Relaxed structures: P-3m1 HfTe2(0001) on F-43m BeTe(111)B

4 cells of HfTe2(0001) on 4 of BeTe(111)B, with [1-210] along [10-1]; the film is strained by +0.7% and +0.7% in the plane and −0.5% along its normal. The learned potential PET-MAD placed the film on the substrate, for up to three pairs of terminations. DFT then relaxed up to 6 Å on each side of the interface, with the rest of the substrate held and the rest of the film rigid, and the same atoms of each slab alone.

The interface (28 Be, 8 Hf and 44 Te atoms), relaxed in r2SCAN+rVV10:
80
Lattice="7.983 0 0 -3.9915 6.9135 0 0 0 48" pbc="T T F"
Be 3.994 2.433 7.303
Be -2.108 5.694 7.303
Be 2.116 5.693 7.302
Te 0.004 0.136 7.359
Te -1.877 3.388 7.358
Te 1.883 3.387 7.358
Te 0.005 6.91 7.418
Be -1.995 3.456 9.816
Be 2 3.457 9.816
Be -3.987 6.91 9.816
Be 0.004 6.913 9.916
Te 1.993 1.155 10.677
Te 5.999 1.155 10.677
Te 0.003 4.599 10.677
Te 3.996 4.608 10.669
Be 1.996 1.152 13.105
Be 5.987 1.152 13.105
Be 0 4.609 13.105
Be 3.991 4.609 13.105
Te 0 2.304 13.92
Te 3.991 2.304 13.92
Te -1.996 5.761 13.92
Te 1.996 5.761 13.92
Be 0 2.304 16.364
Be 3.991 2.304 16.364
Be -1.996 5.761 16.364
Be 1.996 5.761 16.364
Te 0 0 17.179
Te 3.991 0 17.179
Te -1.996 3.457 17.179
Te 1.996 3.457 17.179
Be 0 0 19.623
Be 3.991 0 19.623
Be -1.996 3.457 19.623
Be 1.996 3.457 19.623
Te 1.996 1.152 20.438
Te 5.987 1.152 20.438
Te 0 4.609 20.438
Te 3.991 4.609 20.438
Be 1.996 1.152 22.883
Be 5.987 1.152 22.883
Be 0 4.609 22.883
Be 3.991 4.609 22.883
Te -0.002 2.305 23.573
Te 3.99 2.304 23.73
Te -1.996 5.763 23.73
Te 1.992 5.763 23.732
Be 0.001 2.301 25.892
Be 3.99 2.194 26.201
Be -1.903 5.813 26.201
Be 1.894 5.816 26.204
Te -0.003 0.046 27.011
Te -1.96 3.433 27.01
Te 1.952 3.433 27.012
Te 3.984 0.001 27.153
Be -0.003 2.303 28.059
Te 4 2.289 30.447
Te -1.977 5.763 30.447
Te 2.008 5.755 30.437
Te 0.005 2.302 30.492
Hf 2.036 1.128 32.194
Hf 5.952 1.114 32.2
Hf 4.001 4.604 32.18
Hf 0.016 4.661 32.2
Te 0.001 0.007 33.918
Te -1.977 3.447 33.905
Te 1.991 3.454 33.917
Te 3.99 0.002 33.966
Te 0.005 2.306 37.207
Te 3.996 2.306 37.207
Te -1.991 5.762 37.207
Te 2 5.762 37.207
Hf 2.008 1.149 38.941
Hf 5.999 1.149 38.941
Hf 0.012 4.606 38.941
Hf 4.004 4.606 38.941
Te 0.007 0.001 40.683
Te 3.999 0.001 40.683
Te -1.988 3.457 40.683
Te 2.003 3.457 40.683

The slab of F-43m BeTe(111)B alone (28 Be and 28 Te atoms), relaxed in r2SCAN+rVV10:
56
Lattice="7.983 0 0 -3.9915 6.9135 0 0 0 33.6" pbc="T T F"
Te 0.004 0.136 6.928
Be 3.994 2.433 6.872
Te -1.877 3.388 6.926
Te 1.883 3.387 6.927
Be -2.108 5.694 6.872
Be 2.116 5.693 6.871
Te 0.005 6.91 6.986
Be -1.995 3.456 9.385
Be 2 3.457 9.385
Be -3.987 6.91 9.385
Be 0.004 6.913 9.485
Te 1.993 1.155 10.245
Te 5.999 1.155 10.246
Te 0.003 4.599 10.246
Te 3.996 4.608 10.238
Be 1.996 1.152 12.674
Be 5.987 1.152 12.674
Be 0 4.609 12.674
Be 3.991 4.609 12.674
Te 0 2.304 13.489
Te 3.991 2.304 13.489
Te -1.996 5.761 13.489
Te 1.996 5.761 13.489
Be 0 2.304 15.933
Be 3.991 2.304 15.933
Be -1.996 5.761 15.933
Be 1.996 5.761 15.933
Te 0 0 16.748
Te 3.991 0 16.748
Te -1.996 3.457 16.748
Te 1.996 3.457 16.748
Be 0 0 19.192
Be 3.991 0 19.192
Be -1.996 3.457 19.192
Be 1.996 3.457 19.192
Te 1.996 1.152 20.007
Te 5.987 1.152 20.007
Te 0 4.609 20.007
Te 3.991 4.609 20.007
Be 1.996 1.152 22.451
Be 5.987 1.152 22.451
Be 0 4.609 22.451
Be 3.991 4.609 22.451
Te -1.998 5.762 23.23
Te 0 2.307 23.278
Te 3.984 2.308 23.278
Te 1.993 5.759 23.278
Be -2 5.761 25.601
Be 0.088 2.358 25.73
Be 3.88 2.366 25.729
Be 1.991 5.654 25.73
Be 5.979 1.154 26.294
Te -2.009 3.487 26.705
Te 1.981 3.462 26.717
Te -3.965 6.895 26.705
Te -0.035 6.905 26.705

The strained slab of P-3m1 HfTe2(0001) alone (8 Hf and 16 Te atoms), relaxed in r2SCAN+rVV10:
24
Lattice="7.983 0 0 -3.9915 6.9135 0 0 0 24" pbc="T T F"
Te 0.013 2.298 6.87
Te 4.005 2.3 6.87
Te -1.983 5.756 6.872
Te 2.01 5.754 6.871
Hf 2.009 1.142 8.614
Hf 5.997 1.14 8.612
Hf 0.012 4.594 8.613
Hf 4.006 4.6 8.613
Te -1.983 3.454 10.348
Te 2.007 3.453 10.347
Te -3.978 6.911 10.347
Te 0.015 6.911 10.347
Te 0.016 2.304 13.654
Te 4.007 2.304 13.654
Te -1.98 5.76 13.654
Te 2.011 5.76 13.654
Hf 2.019 1.147 15.388
Hf 6.01 1.147 15.388
Hf 0.023 4.604 15.388
Hf 4.015 4.604 15.388
Te -1.978 3.455 17.13
Te 2.014 3.455 17.13
Te -3.973 6.912 17.13
Te 0.018 6.912 17.13

The interface (28 Be, 8 Hf and 44 Te atoms), relaxed in r2SCAN+rVV10:
80
Lattice="7.983 0 0 -3.9915 6.9135 0 0 0 50.4" pbc="T T F"
Te 5.963 3.17 6.883
Be 5.987 3.401 9.092
Be 1.998 3.535 9.93
Be 0.058 6.884 9.948
Be 3.943 6.885 9.946
Te 2.001 1.167 10.132
Te -0.06 4.577 10.191
Te 4.057 4.577 10.198
Te 5.992 1.202 10.26
Be 1.995 1.154 12.723
Be 5.987 1.15 12.734
Be -0.003 4.609 12.704
Be 3.993 4.609 12.706
Te 0 2.304 13.496
Te 3.991 2.304 13.496
Te -1.996 5.761 13.496
Te 1.996 5.761 13.496
Be 0 2.304 15.941
Be 3.991 2.304 15.941
Be -1.996 5.761 15.941
Be 1.996 5.761 15.941
Te 0 0 16.755
Te 3.991 0 16.755
Te -1.996 3.457 16.755
Te 1.996 3.457 16.755
Be 0 0 19.2
Be 3.991 0 19.2
Be -1.996 3.457 19.2
Be 1.996 3.457 19.2
Te 1.996 1.152 20.014
Te 5.987 1.152 20.014
Te 0 4.609 20.014
Te 3.991 4.609 20.014
Be 1.996 1.152 22.459
Be 5.987 1.152 22.459
Be 0 4.609 22.459
Be 3.991 4.609 22.459
Te 0 2.304 23.273
Te 3.991 2.304 23.273
Te -1.996 5.761 23.273
Te 1.996 5.761 23.273
Be 0 2.282 25.719
Be 3.99 2.305 25.713
Be -2.018 5.773 25.719
Be 2.015 5.772 25.72
Te 7.98 0.002 26.512
Te -1.981 3.468 26.529
Te 1.974 3.469 26.531
Te -0.003 6.894 26.528
Be 7.979 0.002 28.935
Be 3.986 0.55 28.87
Be 2.47 3.184 28.875
Be 5.509 3.188 28.871
Te 1.957 1.137 29.918
Te 6.016 1.136 29.92
Te 3.986 4.651 29.92
Te 0.006 2.318 33.285
Te 3.998 2.31 33.294
Te -1.982 5.762 33.284
Te 1.995 5.762 33.285
Hf 0.014 0.001 35.011
Hf 4.005 0.005 35.029
Hf -1.987 3.456 35.029
Hf 2.01 3.457 35.03
Te 2.007 1.148 36.757
Te 6.01 1.148 36.758
Te 0.016 4.609 36.763
Te 4.008 4.614 36.758
Te 0.018 2.308 40.041
Te 4.009 2.308 40.041
Te -1.978 5.764 40.041
Te 2.013 5.764 40.041
Hf -1.978 3.451 41.775
Hf 2.013 3.451 41.775
Hf -3.974 6.908 41.775
Hf 0.017 6.908 41.775
Te 2.014 1.153 43.517
Te 6.006 1.153 43.517
Te 0.018 4.609 43.517
Te 4.01 4.609 43.517
